Relaxed structures from a DFT study of the Sc vacancy on Al/Sc-terminated C15 Al2Sc(110)

They can include metastable forms and reference structures, such as a clean host or a free molecule. Learned potentials proposed many of the starting structures, and made any amorphous part.

A slab (Al64Sc31), relaxed in r2SCAN with the first 32 atoms held:
95
Lattice="10.6872 -7.557 0 10.6872 7.557 0 0 0 24" pbc="T T F"
Al 5.344 -2.834 6.5
Al 10.687 -2.834 6.5
Al 16.031 -2.834 6.5
Al 2.672 0.945 6.5
Al 8.015 0.945 6.5
Al 13.359 0.945 6.5
Al 18.703 0.945 6.5
Al 10.687 4.723 6.5
Sc 10.687 -5.668 7.836
Sc 8.015 -3.779 7.836
Sc 13.359 -3.779 7.836
Al 1.336 -0.945 7.836
Al 4.008 -0.945 7.836
Al 6.679 -0.945 7.836
Al 9.351 -0.945 7.836
Al 12.023 -0.945 7.836
Al 14.695 -0.945 7.836
Al 17.367 -0.945 7.836
Sc 5.344 1.889 7.836
Sc 10.687 1.889 7.836
Sc 16.031 1.889 7.836
Sc 8.015 3.779 7.836
Sc 13.359 3.779 7.836
Al 9.351 6.612 7.836
Al 5.344 -2.834 9.172
Al 10.687 -2.834 9.172
Al 16.031 -2.834 9.172
Al 2.672 0.945 9.172
Al 8.015 0.945 9.172
Al 13.359 0.945 9.172
Al 18.703 0.945 9.172
Al 10.687 4.723 9.172
Sc 10.69 -7.54 10.548
Al 9.353 -4.726 10.526
Al 12.028 -4.718 10.536
Al 14.69 -4.718 10.536
Sc 8.01 -1.906 10.54
Sc 5.341 0.017 10.547
Sc 10.674 0.017 10.524
Sc 16.044 0.017 10.524
Al 6.677 2.831 10.526
Al 9.351 2.83 10.518
Al 12.022 2.838 10.513
Al 14.696 2.838 10.512
Al 17.367 2.83 10.518
Sc 8.021 5.651 10.54
Sc 13.359 5.651 10.535
Sc 13.359 -1.904 10.58
Al 13.359 0.948 11.823
Al 5.343 -2.838 11.86
Al 10.692 -2.844 11.871
Al 16.026 -2.844 11.872
Al 8.016 0.944 11.867
Al 18.701 0.944 11.867
Al 2.672 0.957 11.875
Al 10.687 4.718 11.86
Sc 13.359 3.789 13.141
Sc 10.693 -5.663 13.178
Sc 7.996 -3.802 13.161
Al 4.007 -0.952 13.184
Al 6.681 -0.953 13.194
Al 9.353 -0.957 13.19
Al 17.364 -0.957 13.19
Al 12.017 -0.927 13.16
Al 14.701 -0.928 13.16
Sc 5.337 1.894 13.177
Sc 10.696 1.873 13.167
Sc 16.021 1.873 13.167
Sc 8.035 3.756 13.161
Al 9.349 6.604 13.194
Al 12.023 6.604 13.184
Sc 13.359 -3.705 13.329
Al 13.359 0.999 14.511
Al 10.659 -2.827 14.631
Al 16.058 -2.827 14.631
Al 5.347 -2.79 14.685
Al 2.671 0.856 14.7
Al 8.036 0.858 14.698
Al 18.682 0.859 14.698
Al 10.683 4.767 14.686
Sc 10.74 0.029 15.647
Sc 15.978 0.027 15.646
Sc 10.677 -7.5 15.671
Sc 8.034 -1.991 15.66
Sc 5.352 0.056 15.67
Sc 7.996 5.566 15.66
Sc 13.359 5.567 15.659
Al 12.012 -4.764 15.861
Al 9.348 -4.729 15.88
Al 4.019 2.791 15.859
Al 6.682 2.828 15.879
Al 9.363 2.803 15.865
Al 12.031 2.799 15.867
Al 14.687 2.8 15.867
Al 17.355 2.803 15.864
